Relaxed crystal structures

W2Re2C3 (R-3m), relaxed in r2SCAN:
{"group": "R-3m", "cell": {"a": 2.893, "c": 31.44}, "sites": [["W", "6c", 0, 0, 0.2894], ["Re", "6c", 0, 0, 0.2007], ["C", "3a", 0, 0, 0], ["C", "6c", 0, 0, 0.0897]]}

W10C9 (R-3m), relaxed in r2SCAN:
{"group": "R-3m", "cell": {"a": 2.908, "c": 83.471}, "sites": [["W", "6c", 0, 0, 0.3168], ["W", "6c", 0, 0, 0.283], ["W", "6c", 0, 0, 0.249], ["W", "6c", 0, 0, 0.215], ["W", "6c", 0, 0, 0.1812], ["C", "3a", 0, 0, 0], ["C", "6c", 0, 0, 0.0335], ["C", "6c", 0, 0, 0.0674], ["C", "6c", 0, 0, 0.1015], ["C", "6c", 0, 0, 0.1356]]}

W4OsC3 (R-3m), relaxed in r2SCAN:
{"group": "R-3m", "cell": {"a": 2.882, "c": 77.588}, "sites": [["Os", "3a", 0, 0, 0], ["Os", "3b", 0, 0, 0.5], ["W", "6c", 0, 0, 0.3051], ["W", "6c", 0, 0, 0.2686], ["W", "6c", 0, 0, 0.2318], ["W", "6c", 0, 0, 0.1952], ["C", "6c", 0, 0, 0.0465], ["C", "6c", 0, 0, 0.0833], ["C", "6c", 0, 0, 0.12]]}

W2C (P-3m1), relaxed in r2SCAN:
{"group": "P-3m1", "cell": {"a": 3.05, "c": 4.65}, "sites": [["W", "2d", "1/3", "2/3", 0.2539], ["C", "1a", 0, 0, 0]]}

W5C4 (R-3m), relaxed in r2SCAN:
{"group": "R-3m", "cell": {"a": 2.9, "c": 82.522}, "sites": [["W", "6c", 0, 0, 0.3186], ["W", "6c", 0, 0, 0.2844], ["W", "6c", 0, 0, 0.25], ["W", "6c", 0, 0, 0.2156], ["W", "6c", 0, 0, 0.1814], ["C", "6c", 0, 0, 0.0314], ["C", "6c", 0, 0, 0.0661], ["C", "6c", 0, 0, 0.1006], ["C", "6c", 0, 0, 0.1352]]}

W8Os2C7 (R-3m), relaxed in r2SCAN:
{"group": "R-3m", "cell": {"a": 2.89, "c": 78.783}, "sites": [["W", "6c", 0, 0, 0.3158], ["W", "6c", 0, 0, 0.2798], ["W", "6c", 0, 0, 0.2437], ["W", "6c", 0, 0, 0.2078], ["Os", "6c", 0, 0, 0.1534], ["C", "3a", 0, 0, 0], ["C", "6c", 0, 0, 0.0356], ["C", "6c", 0, 0, 0.0716], ["C", "6c", 0, 0, 0.1077]]}

W9Os2C7 (R-3m), relaxed in r2SCAN:
{"group": "R-3m", "cell": {"a": 2.888, "c": 85.605}, "sites": [["W", "6c", 0, 0, 0.3495], ["W", "6c", 0, 0, 0.3826], ["W", "6c", 0, 0, 0.4158], ["W", "6c", 0, 0, 0.4489], ["W", "3b", 0, 0, 0.5], ["Os", "6c", 0, 0, 0.1413], ["C", "3a", 0, 0, 0], ["C", "6c", 0, 0, 0.0328], ["C", "6c", 0, 0, 0.066], ["C", "6c", 0, 0, 0.0992]]}

W8Os2C7 (R-3m), relaxed in PBEsol:
{"group": "R-3m", "cell": {"a": 2.878, "c": 78.521}, "sites": [["W", "6c", 0, 0, 0.3158], ["W", "6c", 0, 0, 0.2799], ["W", "6c", 0, 0, 0.2437], ["W", "6c", 0, 0, 0.2078], ["Os", "6c", 0, 0, 0.1534], ["C", "3a", 0, 0, 0], ["C", "6c", 0, 0, 0.0356], ["C", "6c", 0, 0, 0.0716], ["C", "6c", 0, 0, 0.1077]]}

W8Os2C7 (R-3m), relaxed in r2SCAN:
{"group": "R-3m", "cell": {"a": 2.901, "c": 77.913}, "sites": [["W", "6c", 0, 0, 0.3511], ["W", "6c", 0, 0, 0.3874], ["W", "6c", 0, 0, 0.4237], ["W", "6c", 0, 0, 0.208], ["Os", "6c", 0, 0, 0.1532], ["C", "3a", 0, 0, 0], ["C", "6c", 0, 0, 0.0359], ["C", "6c", 0, 0, 0.0721], ["C", "6c", 0, 0, 0.1079]]}

Pa4C3 (R-3m), relaxed in r2SCAN:
{"group": "R-3m", "cell": {"a": 3.521, "c": 34.437}, "sites": [["Pa", "6c", 0, 0, 0.1272], ["Pa", "6c", 0, 0, 0.2905], ["C", "3a", 0, 0, 0], ["C", "6c", 0, 0, 0.4235]]}

W5IrC4 (R-3m), relaxed in r2SCAN:
{"group": "R-3m", "cell": {"a": 2.886, "c": 94.759}, "sites": [["Ir", "3a", 0, 0, 0], ["Ir", "3b", 0, 0, 0.5], ["W", "6c", 0, 0, 0.31], ["W", "6c", 0, 0, 0.2802], ["W", "6c", 0, 0, 0.2502], ["W", "6c", 0, 0, 0.2202], ["W", "6c", 0, 0, 0.1903], ["C", "6c", 0, 0, 0.038], ["C", "6c", 0, 0, 0.0681], ["C", "6c", 0, 0, 0.0982], ["C", "6c", 0, 0, 0.1282]]}

W8Os2C9 (R-3m), relaxed in r2SCAN:
{"group": "R-3m", "cell": {"a": 2.905, "c": 82.235}, "sites": [["W", "6c", 0, 0, 0.3166], ["W", "6c", 0, 0, 0.2822], ["W", "6c", 0, 0, 0.2477], ["W", "6c", 0, 0, 0.2131], ["Os", "6c", 0, 0, 0.1795], ["C", "3a", 0, 0, 0], ["C", "6c", 0, 0, 0.0341], ["C", "6c", 0, 0, 0.0686], ["C", "6c", 0, 0, 0.1031], ["C", "6c", 0, 0, 0.1378]]}

W10Os2C7 (R-3m), relaxed in r2SCAN:
{"group": "R-3m", "cell": {"a": 2.88, "c": 92.9}, "sites": [["W", "6c", 0, 0, 0.3184], ["W", "6c", 0, 0, 0.2879], ["W", "6c", 0, 0, 0.2572], ["W", "6c", 0, 0, 0.2267], ["W", "6c", 0, 0, 0.1797], ["Os", "6c", 0, 0, 0.1306], ["C", "3a", 0, 0, 0], ["C", "6c", 0, 0, 0.0302], ["C", "6c", 0, 0, 0.0608], ["C", "6c", 0, 0, 0.0915]]}
